Relaxed structures: Amm2 KNbO3(010) on F-43m GaAs(110)

1 cell of KNbO3(010) on 1 of GaAs(110), with [100] along [1-10]; the film is strained by +0.7% and −0.9% in the plane and +0.6% along its normal. The learned potential PET-MAD placed the film on the substrate, for up to three pairs of terminations. DFT then relaxed up to 6 Å on each side of the interface, with the rest of the substrate held and the rest of the film rigid, and the same atoms of each slab alone.

The interface (12 As, 12 Ga, 7 K, 7 Nb and 21 O atoms), relaxed in r2SCAN+rVV10:
59
Lattice="3.9949 0 0 0 5.6497 0 0 0 57.6" pbc="T T F"
As 3.987 1.229 6.985
Ga 1.99 2.421 7.654
Ga 3.994 0.015 9.138
As 1.995 4.246 9.238
As 3.994 1.387 11.204
Ga 1.997 2.811 11.236
Ga 0 0 13.218
As 1.998 4.237 13.218
As 0 1.412 15.215
Ga 1.998 2.825 15.215
Ga 0 0 17.213
As 1.998 4.237 17.213
As 0 1.412 19.21
Ga 1.998 2.825 19.21
Ga 0 0 21.208
As 1.998 4.237 21.208
As 0 1.412 23.205
Ga 1.998 2.825 23.205
As 1.994 4.232 25.195
Ga 3.991 5.648 25.214
As 3.987 1.432 27.191
Ga 1.989 2.849 27.232
Ga 3.99 5.491 29.042
As 1.986 4.115 29.279
O 0.107 0.698 30.827
K 2.19 2.369 31.939
O 2.156 5.174 32.41
Nb 0.256 5.379 32.39
O 0.15 3.657 33.472
O 0.173 0.972 33.733
O 2.168 2.477 35.075
Nb 0.087 2.608 35.067
K 2.156 5.368 35.14
O 0.165 3.927 36.407
O 0.163 1.097 36.517
K 2.157 2.549 37.916
O 2.158 5.266 37.915
Nb 0.159 5.476 37.916
O 0.16 1.024 39.344
O 0.16 3.854 39.352
O 2.158 2.442 40.774
Nb 0.159 2.651 40.776
K 2.157 5.374 40.776
O 0.16 1.029 42.211
O 0.16 3.848 42.204
K 2.157 2.549 43.636
O 2.158 5.266 43.634
Nb 0.159 5.476 43.635
O 0.16 1.024 45.063
O 0.16 3.854 45.071
K 2.177 5.339 46.444
O 2.148 2.446 46.468
Nb 0.263 2.627 46.495
O 0.147 0.966 47.794
O 0.159 3.695 48.026
Nb 0.147 5.491 49.233
O 2.155 5.12 49.325
K 2.162 2.483 49.664
O 0.163 0.969 50.594

The strained slab of Amm2 KNbO3(010) alone (7 K, 7 Nb and 21 O atoms), relaxed in r2SCAN+rVV10:
35
Lattice="3.9949 0 0 0 5.6497 0 0 0 33.6" pbc="T T F"
O 0.162 0.967 6.99
K 2.15 2.484 7.893
O 2.161 5.121 8.258
Nb 0.154 5.497 8.357
O 0.164 3.672 9.505
O 0.164 0.959 9.806
O 2.165 2.476 11.101
Nb 0.071 2.645 11.068
K 2.133 5.375 11.14
O 0.159 3.945 12.432
O 0.16 1.108 12.558
K 2.151 2.564 13.935
O 2.152 5.282 13.933
Nb 0.153 5.491 13.935
O 0.154 1.039 15.363
O 0.154 3.869 15.37
O 2.152 2.457 16.793
Nb 0.153 2.666 16.794
K 2.151 5.389 16.795
O 0.154 1.044 18.23
O 0.154 3.863 18.223
K 2.151 2.564 19.654
O 2.152 5.282 19.653
Nb 0.153 5.491 19.654
O 0.154 1.039 21.082
O 0.154 3.869 21.089
O 2.143 2.461 22.487
Nb 0.257 2.642 22.514
K 2.171 5.354 22.462
O 0.142 0.981 23.812
O 0.153 3.71 24.044
O 2.149 5.135 25.343
Nb 0.142 5.506 25.252
K 2.156 2.498 25.683
O 0.157 0.984 26.613
